Relaxed crystal structures

K4SnO4 (P-1), relaxed in r2SCAN+rVV10:
{"group": "P-1", "cell": {"a": 6.462, "b": 6.484, "c": 9.656, "alpha": 71.77, "beta": 79.45, "gamma": 67.1}, "sites": [["K", "2i", 0.2183, 0.4632, 0.1188], ["K", "2i", 0.2412, 0.2618, 0.5287], ["K", "2i", 0.2548, 0.9157, 0.3322], ["K", "2i", 0.2771, 0.01, 0.9407], ["Sn", "2i", 0.2794, 0.6543, 0.7469], ["O", "2i", 0.032, 0.7971, 0.8802], ["O", "2i", 0.1282, 0.6615, 0.5857], ["O", "2i", 0.4661, 0.3401, 0.8542], ["O", "2i", 0.4703, 0.8464, 0.6911]]}

KSbO2 (Ama2), relaxed in r2SCAN+rVV10:
{"group": "Ama2", "cell": {"a": 5.819, "b": 13.646, "c": 4.228}, "sites": [["K", "4b", 0.25, 0.8142, 0.912], ["Sb", "4b", 0.25, 0.0707, 0.1863], ["O", "4a", 0, 0, -0.0473], ["O", "4b", 0.25, 0.1881, 0.9451]]}

K2Sn2Si2O7 (P-3m1), relaxed in r2SCAN:
{"group": "P-3m1", "cell": {"a": 5.559, "c": 7.601}, "sites": [["K", "2d", "1/3", "2/3", 0.4071], ["Sn", "2d", "1/3", "2/3", 0.8801], ["Si", "2c", 0, 0, 0.216], ["O", "1a", 0, 0, 0], ["O", "6i", 0.1603, 0.8397, 0.7162]]}

K2Ti2Sn2O7 (P-3m1), relaxed in r2SCAN:
{"group": "P-3m1", "cell": {"a": 5.888, "c": 7.884}, "sites": [["K", "2d", "1/3", "2/3", 0.4078], ["Sn", "2d", "1/3", "2/3", 0.857], ["Ti", "2c", 0, 0, 0.231], ["O", "1a", 0, 0, 0], ["O", "6i", 0.1694, 0.8306, 0.6999]]}

K2Ti2Sn2O7 (P-3m1), relaxed in r2SCAN+rVV10:
{"group": "P-3m1", "cell": {"a": 5.864, "c": 7.763}, "sites": [["K", "2d", "1/3", "2/3", 0.4049], ["Sn", "2d", "1/3", "2/3", 0.8582], ["Ti", "2c", 0, 0, 0.2341], ["O", "1a", 0, 0, 0], ["O", "6i", 0.1701, 0.8299, 0.6971]]}

K2Zr2Sn2O7 (P-3), relaxed in r2SCAN:
{"group": "P-3", "cell": {"a": 6.117, "c": 8.283}, "sites": [["K", "2d", "1/3", "2/3", 0.5801], ["Sn", "2d", "1/3", "2/3", 0.1622], ["Zr", "2c", 0, 0, 0.2363], ["O", "1a", 0, 0, 0], ["O", "6g", 0.2196, 0.3502, 0.3076]]}

KSnBO3 (P-3m1), relaxed in r2SCAN:
{"group": "P-3m1", "cell": {"a": 5.264, "c": 7.803}, "sites": [["K", "2d", "1/3", "2/3", 0.095], ["Sn", "2d", "1/3", "2/3", 0.6267], ["B", "2c", 0, 0, 0.2214], ["O", "6i", 0.1512, 0.8488, 0.7857]]}
